Relaxed surfaces of FeCo6Al5 (Cmmm)

Miller indices refer to the conventional cell with roughly a = 4.0 Å, b = 12.1 Å, c = 5.7 Å. A slab's termination, or an adsorbate's site, needn't be the most stable one. Unless it was free, the lattice is the bulk crystal's, which may come from another functional.

A (010) slab with N added as an adsorbate (40 Al, 48 Co, 8 Fe and 1 N atoms), relaxed in RPBE with the first 64 atoms held:
97
Lattice="8.1635 0 0 0 11.4156 0 0 0 24.3707" pbc="T T F"
Al 0 2.854 5.749
Al 4.082 2.854 5.749
Al 0 8.562 5.749
Al 4.082 8.562 5.749
Al 0 0 5.798
Al 4.082 0 5.798
Al 0 5.708 5.798
Al 4.082 5.708 5.798
Co 2.041 1.423 5.903
Co 6.123 1.423 5.903
Co 2.041 4.285 5.903
Co 6.123 4.285 5.903
Co 2.041 7.13 5.903
Co 6.123 7.13 5.903
Co 2.041 9.993 5.903
Co 6.123 9.993 5.903
Fe 2.041 0 7.834
Fe 6.123 0 7.834
Fe 2.041 5.708 7.834
Fe 6.123 5.708 7.834
Co 0 1.417 7.889
Co 4.082 1.417 7.889
Al 2.041 2.854 7.879
Al 6.123 2.854 7.879
Co 0 4.291 7.889
Co 4.082 4.291 7.889
Co 0 7.125 7.889
Co 4.082 7.125 7.889
Al 2.041 8.562 7.879
Al 6.123 8.562 7.879
Co 0 9.999 7.889
Co 4.082 9.999 7.889
Al 0 0 9.903
Al 4.082 0 9.903
Co 2.041 1.418 9.907
Co 6.123 1.418 9.907
Al 0 2.854 9.926
Al 4.082 2.854 9.926
Co 2.041 4.29 9.907
Co 6.123 4.29 9.907
Al 0 5.708 9.903
Al 4.082 5.708 9.903
Co 2.041 7.125 9.907
Co 6.123 7.125 9.907
Al 0 8.562 9.926
Al 4.082 8.562 9.926
Co 2.041 9.998 9.907
Co 6.123 9.998 9.907
Al 2.041 2.854 11.945
Al 6.123 2.854 11.945
Al 2.041 8.562 11.945
Al 6.123 8.562 11.945
Al 2.041 0 11.968
Al 6.123 0 11.968
Co 0 1.418 11.964
Co 4.082 1.418 11.964
Co 0 4.29 11.964
Co 4.082 4.29 11.964
Al 2.041 5.708 11.968
Al 6.123 5.708 11.968
Co 0 7.125 11.964
Co 4.082 7.125 11.964
Co 0 9.998 11.964
Co 4.082 9.998 11.964
Fe 4.084 0.005 14.041
Co 2.015 1.421 14.014
Co 6.154 1.422 14.014
Al 0.003 2.854 14.002
Al 4.084 2.854 13.978
Co 2.015 4.287 14.014
Co 6.154 4.286 14.014
Fe 4.084 5.703 14.041
Fe 0.002 5.753 14.007
Co 2.047 7.132 13.974
Co 6.121 7.132 13.974
Al 0.002 8.562 13.984
Al 4.084 8.562 13.975
Co 2.047 9.992 13.974
Co 6.121 9.991 13.974
Fe 0.002 11.371 14.006
Co 0.007 1.225 16.013
Co 4.087 1.461 15.973
Co 4.087 4.247 15.972
Co 0.007 4.483 16.013
Co 0.005 7.15 15.953
Co 4.087 7.17 15.957
Co 0.005 9.973 15.953
Co 4.087 9.954 15.957
Al 2.106 5.749 16.075
Al 6.069 5.748 16.076
Al 2.037 8.562 16.135
Al 6.137 8.562 16.135
Al 2.106 11.375 16.075
Al 6.069 11.375 16.076
Al 2.022 2.854 16.155
Al 6.151 2.854 16.155
N 0.006 2.854 16.734

A (010) slab with N added as an adsorbate (40 Al, 48 Co, 8 Fe and 1 N atoms, net moment 0.7 μB), relaxed in RPBE with the first 64 atoms held:
97
Lattice="8.1635 0 0 0 11.4156 0 0 0 24.3707" pbc="T T F"
Al 0 2.854 5.749
Al 4.082 2.854 5.749
Al 0 8.562 5.749
Al 4.082 8.562 5.749
Al 0 0 5.798
Al 4.082 0 5.798
Al 0 5.708 5.798
Al 4.082 5.708 5.798
Co 2.041 1.423 5.903
Co 6.123 1.423 5.903
Co 2.041 4.285 5.903
Co 6.123 4.285 5.903
Co 2.041 7.13 5.903
Co 6.123 7.13 5.903
Co 2.041 9.993 5.903
Co 6.123 9.993 5.903
Fe 2.041 0 7.834
Fe 6.123 0 7.834
Fe 2.041 5.708 7.834
Fe 6.123 5.708 7.834
Co 0 1.417 7.889
Co 4.082 1.417 7.889
Al 2.041 2.854 7.879
Al 6.123 2.854 7.879
Co 0 4.291 7.889
Co 4.082 4.291 7.889
Co 0 7.125 7.889
Co 4.082 7.125 7.889
Al 2.041 8.562 7.879
Al 6.123 8.562 7.879
Co 0 9.999 7.889
Co 4.082 9.999 7.889
Al 0 0 9.903
Al 4.082 0 9.903
Co 2.041 1.418 9.907
Co 6.123 1.418 9.907
Al 0 2.854 9.926
Al 4.082 2.854 9.926
Co 2.041 4.29 9.907
Co 6.123 4.29 9.907
Al 0 5.708 9.903
Al 4.082 5.708 9.903
Co 2.041 7.125 9.907
Co 6.123 7.125 9.907
Al 0 8.562 9.926
Al 4.082 8.562 9.926
Co 2.041 9.998 9.907
Co 6.123 9.998 9.907
Al 2.041 2.854 11.945
Al 6.123 2.854 11.945
Al 2.041 8.562 11.945
Al 6.123 8.562 11.945
Al 2.041 0 11.968
Al 6.123 0 11.968
Co 0 1.418 11.964
Co 4.082 1.418 11.964
Co 0 4.29 11.964
Co 4.082 4.29 11.964
Al 2.041 5.708 11.968
Al 6.123 5.708 11.968
Co 0 7.125 11.964
Co 4.082 7.125 11.964
Co 0 9.998 11.964
Co 4.082 9.998 11.964
Fe 4.081 0 14.03
Fe 8.162 0 14.038
Co 2.029 1.422 14.01
Co 6.132 1.422 14.01
Al 4.081 2.852 14.002
Al 8.162 2.881 13.955
Co 2.042 4.298 13.974
Co 6.119 4.298 13.974
Fe 4.081 5.708 14.011
Fe 8.162 5.708 14.026
Co 2.042 7.118 13.974
Co 6.119 7.118 13.974
Al 8.162 8.535 13.955
Al 4.081 8.563 14.002
Co 2.03 9.994 14.01
Co 6.132 9.994 14.01
Co 8.162 4.295 15.933
Co 8.162 7.121 15.933
Co 4.08 1.375 15.973
Co 8.162 1.694 16.035
Co 4.08 4.332 15.957
Co 4.08 7.083 15.957
Co 8.162 9.721 16.035
Co 4.08 10.04 15.973
Al 1.991 0 16.102
Al 6.169 0 16.102
Al 2.107 2.9 16.136
Al 6.053 2.9 16.136
Al 2.017 5.708 16.075
Al 6.143 5.708 16.075
Al 2.107 8.515 16.136
Al 6.053 8.516 16.136
N 8.162 0 16.555

A (110) slab (30 Al, 36 Co and 6 Fe atoms), relaxed in r2SCAN with the first 32 atoms held:
72
Lattice="6.3935 0 0 0 11.1779 0 0 0 24.9971" pbc="T T F"
Al 3.84 0 10.264
Al 3.824 2.794 10.259
Al 3.84 5.589 10.264
Al 3.824 8.383 10.259
Co 5.756 1.388 10.902
Co 5.756 4.201 10.902
Co 5.756 6.977 10.902
Co 5.756 9.79 10.902
Al 1.278 0 11.539
Al 1.294 2.794 11.545
Al 1.278 5.589 11.539
Al 1.294 8.383 11.545
Co 3.213 1.393 12.183
Co 3.213 4.196 12.183
Co 3.213 6.982 12.183
Co 3.213 9.785 12.183
Fe 5.118 0 12.817
Al 5.118 2.794 12.817
Fe 5.118 5.589 12.817
Al 5.118 8.383 12.817
Co 0.629 1.393 13.451
Co 0.629 4.196 13.451
Co 0.629 6.982 13.451
Co 0.629 9.785 13.451
Al 2.564 0 14.095
Al 2.549 2.794 14.09
Al 2.564 5.589 14.095
Al 2.549 8.383 14.09
Co 4.48 1.388 14.733
Co 4.48 4.201 14.733
Co 4.48 6.977 14.733
Co 4.48 9.79 14.733
Co 0.405 1.308 7.14
Co 0.405 4.28 7.14
Co 0.405 6.897 7.14
Co 0.405 9.869 7.14
Al 2.494 0 7.716
Al 2.5 2.794 7.686
Al 2.494 5.589 7.716
Al 2.5 8.383 7.686
Co 4.524 1.356 8.25
Co 4.524 4.233 8.25
Co 4.524 6.945 8.25
Co 4.524 9.822 8.25
Fe 6.38 0 9.018
Al 6.376 2.794 9.017
Fe 6.38 5.589 9.018
Al 6.376 8.383 9.017
Co 1.902 1.402 9.638
Co 1.902 4.186 9.638
Co 1.902 6.991 9.638
Co 1.902 9.775 9.638
Al 0.019 0 15.37
Al 0.02 2.794 15.373
Al 0.019 5.589 15.37
Al 0.02 8.383 15.373
Co 1.979 1.407 16.038
Co 1.979 4.182 16.038
Co 1.979 6.996 16.038
Co 1.979 9.771 16.038
Fe 3.886 0 16.603
Fe 3.886 5.589 16.603
Al 3.862 2.794 16.718
Al 3.862 8.383 16.718
Co 5.754 1.386 17.287
Co 5.754 4.203 17.287
Co 5.754 6.975 17.287
Co 5.754 9.792 17.287
Al 1.238 0 17.845
Al 1.238 5.589 17.845
Al 1.189 2.794 17.87
Al 1.189 8.383 17.87

A (112) slab (50 Al, 60 Co and 10 Fe atoms), relaxed in r2SCAN with the first 40 atoms held:
120
Lattice="6.3935 0 0 -1.2921 18.9696 0 0 0 24.6863" pbc="T T F"
Co 1.905 1.96 10.841
Al 2.554 4.326 10.84
Co 3.18 6.698 10.834
Al 3.845 9.064 10.843
Co 4.456 11.445 10.841
Al 5.104 13.811 10.84
Co -0.663 16.182 10.834
Al 0.002 18.549 10.843
Co 5.756 0.927 11.6
Fe 0 3.293 11.593
Co 0.638 5.659 11.586
Al 1.275 8.036 11.593
Co 1.913 10.412 11.6
Fe 2.551 12.778 11.593
Co 3.188 15.144 11.586
Al 3.826 17.521 11.593
Al 3.84 2.261 12.346
Co 4.489 4.626 12.345
Al 5.099 7.007 12.343
Al -0.003 11.746 12.346
Co 0.646 14.111 12.345
Al 1.257 16.492 12.343
Co -0.629 9.374 12.352
Co 1.921 18.859 12.352
Al 1.278 1.23 13.098
Co 1.905 3.602 13.092
Al 2.57 5.968 13.101
Co 3.18 8.349 13.099
Al 3.829 10.715 13.098
Co 4.456 13.087 13.092
Al 5.12 15.453 13.101
Co -0.663 17.834 13.099
Co 5.756 2.563 13.843
Co 1.913 12.048 13.843
Fe 5.118 0.198 13.851
Al 0 4.94 13.851
Co 0.638 7.317 13.858
Fe 1.275 9.682 13.851
Al 2.551 14.425 13.851
Co 3.188 16.801 13.858
Al 1.235 4.563 7.066
Al 3.786 14.047 7.066
Co 0.577 2.199 7.174
Co 1.845 6.929 7.19
Fe 2.486 9.355 7.193
Co 3.127 11.684 7.174
Co 4.396 16.414 7.19
Fe 5.037 18.839 7.193
Co 4.529 1.252 7.838
Al 5.085 3.685 7.774
Co 5.805 6.035 7.812
Al -0.026 8.423 7.778
Co 0.686 10.737 7.838
Al 1.242 13.17 7.774
Co 1.962 15.519 7.812
Al 2.525 17.908 7.778
Co 1.9 0.319 8.499
Al 2.6 2.662 8.542
Co 3.188 5.089 8.495
Al 3.856 7.402 8.549
Co 4.45 9.804 8.499
Al 5.15 12.146 8.542
Co -0.655 14.573 8.495
Al 0.013 16.887 8.549
Fe 1.258 6.356 9.349
Co 1.919 8.726 9.343
Fe 3.809 15.84 9.349
Co 4.47 18.211 9.343
Al -0.013 1.63 9.396
Co 0.647 3.996 9.363
Al 2.538 11.115 9.396
Co 3.197 13.481 9.363
Al 3.81 0.609 10.083
Co 4.481 2.986 10.085
Al 5.111 5.349 10.069
Co 5.759 7.724 10.086
Al -0.033 10.094 10.083
Co 0.638 12.471 10.085
Al 1.268 14.834 10.069
Co 1.917 17.209 10.086
Co 3.214 1.533 14.609
Al 3.839 3.916 14.622
Co 4.492 6.276 14.605
Al 5.124 8.656 14.631
Co -0.629 11.018 14.609
Al -0.004 13.401 14.622
Co 0.649 15.761 14.605
Al 1.281 18.141 14.631
Co 0.627 0.54 15.33
Al 1.298 2.907 15.281
Co 1.916 5.281 15.337
Al 2.576 7.657 15.3
Co 3.178 10.025 15.33
Al 3.849 12.392 15.281
Co 4.467 14.766 15.337
Al 5.127 17.142 15.3
Co 5.769 4.199 16.148
Fe -0.01 6.602 16.14
Co 1.926 13.684 16.148
Fe 2.541 16.087 16.14
Al 5.083 1.856 16.164
Co 0.641 8.915 16.158
Al 1.24 11.34 16.164
Co 3.191 18.4 16.158
Al 2.601 0.807 16.909
Co 3.123 3.224 16.887
Al 3.923 5.558 16.918
Co 4.46 7.934 16.894
Al 5.151 10.291 16.909
Co -0.72 12.708 16.887
Al 0.08 15.043 16.918
Co 0.617 17.419 16.894
Co 0.761 2.363 17.491
Co 2.015 7.083 17.482
Co 3.311 11.848 17.491
Co 4.566 16.568 17.482
Al 1.245 4.759 17.604
Al 2.596 9.442 17.617
Al 3.796 14.243 17.604
Al -1.247 18.927 17.617

A (131) slab (50 Al, 60 Co and 10 Fe atoms), relaxed in r2SCAN:
120
Lattice="8.5728 0 0 -2.8659 12.5542 0 0 0 26.8648" pbc="T T F"
Al 0.017 1.189 7.146
Al 5.699 1.195 7.135
Fe 2.853 1.203 7.185
Co -1.421 11.952 7.743
Co 1.393 11.965 7.709
Co 1.472 5.959 7.777
Co 4.235 5.954 7.777
Co 7.143 5.977 7.759
Co 4.286 11.94 7.764
Al -0.006 3.879 8.277
Al 2.854 3.871 8.299
Al 5.719 3.877 8.287
Al 0.009 10.012 8.311
Al 5.692 10.023 8.298
Al 2.848 10.051 8.26
Co 1.433 1.949 8.932
Co 4.269 1.967 8.919
Co 7.152 1.968 8.924
Co -1.446 8.089 8.917
Co 1.498 8.067 8.893
Co 4.215 8.063 8.884
Al 5.717 0.003 9.615
Al -0.006 12.551 9.627
Fe 5.698 12.551 9.594
Al 0.011 6.266 9.712
Fe 2.852 6.254 9.703
Al 5.695 6.263 9.709
Co 1.435 10.648 10.25
Co -1.451 10.665 10.224
Co 4.279 10.669 10.239
Co 1.42 4.383 10.27
Co 4.28 4.385 10.254
Co 7.156 4.389 10.273
Al -0.013 8.769 10.844
Al -0.003 2.485 10.878
Al 2.868 2.487 10.896
Al 5.709 2.498 10.871
Al 2.856 8.76 10.865
Al 5.716 8.759 10.858
Co 1.419 0.597 11.502
Co 4.301 0.593 11.525
Co 7.146 0.593 11.512
Co 4.277 6.877 11.55
Co -1.422 6.871 11.558
Co 1.425 6.869 11.558
Al -0.003 11.251 12.147
Fe 2.853 11.253 12.141
Al 5.708 11.256 12.142
Fe -0.001 4.969 12.185
Al 2.857 4.968 12.183
Al 5.718 4.968 12.189
Co 1.418 3.087 12.797
Co 4.3 3.079 12.814
Co 7.149 3.089 12.807
Co -1.421 9.357 12.783
Co 1.425 9.365 12.783
Co 4.275 9.366 12.768
Al 0.014 1.181 13.441
Al 2.852 1.193 13.424
Al 5.719 1.187 13.432
Al 0 7.464 13.432
Al 2.866 7.459 13.443
Al 5.706 7.469 13.422
Co 1.421 5.572 14.082
Co 4.298 5.563 14.097
Co 7.148 5.564 14.082
Co -1.418 11.842 14.068
Co 1.424 11.839 14.058
Co 4.273 11.85 14.051
Al 0.003 3.678 14.718
Al 2.865 3.673 14.723
Fe 5.72 3.676 14.724
Fe 0.001 9.96 14.68
Al 2.855 9.96 14.675
Al 5.716 9.96 14.681
Co 7.137 1.781 15.34
Co -1.425 8.06 15.307
Co 1.422 8.057 15.306
Co 4.296 8.052 15.315
Co 1.447 1.777 15.363
Co 4.293 1.781 15.353
Al 0.013 6.16 16.021
Al 2.857 6.169 16.007
Al 5.716 6.168 16
Al 0.003 12.444 15.987
Al 2.863 12.43 15.994
Al 5.705 12.442 15.969
Co 1.451 4.264 16.641
Co 4.294 4.26 16.626
Co 7.138 4.281 16.615
Co -1.42 10.545 16.595
Co 1.417 10.54 16.592
Co 4.292 10.544 16.61
Al 0.006 2.378 17.237
Al 5.721 2.372 17.25
Al -0.011 8.663 17.154
Al 2.878 8.666 17.155
Fe 5.72 8.675 17.161
Fe 2.875 2.377 17.271
Co 1.432 0.425 17.932
Co 4.287 0.406 17.941
Co 7.17 0.408 17.946
Co 1.446 6.839 17.948
Co -1.498 6.862 17.971
Co 4.357 6.866 17.981
Al -0.008 4.917 18.554
Al 2.88 4.905 18.567
Al 5.725 4.878 18.605
Al 0.006 11.05 18.588
Al 2.854 11.052 18.578
Al 5.718 11.058 18.566
Co 1.421 2.977 19.122
Co 4.287 2.989 19.101
Co -1.473 8.969 19.088
Co 1.434 8.951 19.105
Co 4.336 8.975 19.088
Co 7.18 2.964 19.155
Fe 0.012 1.172 19.68
Al 2.849 1.185 19.718
Al 5.74 1.18 19.73
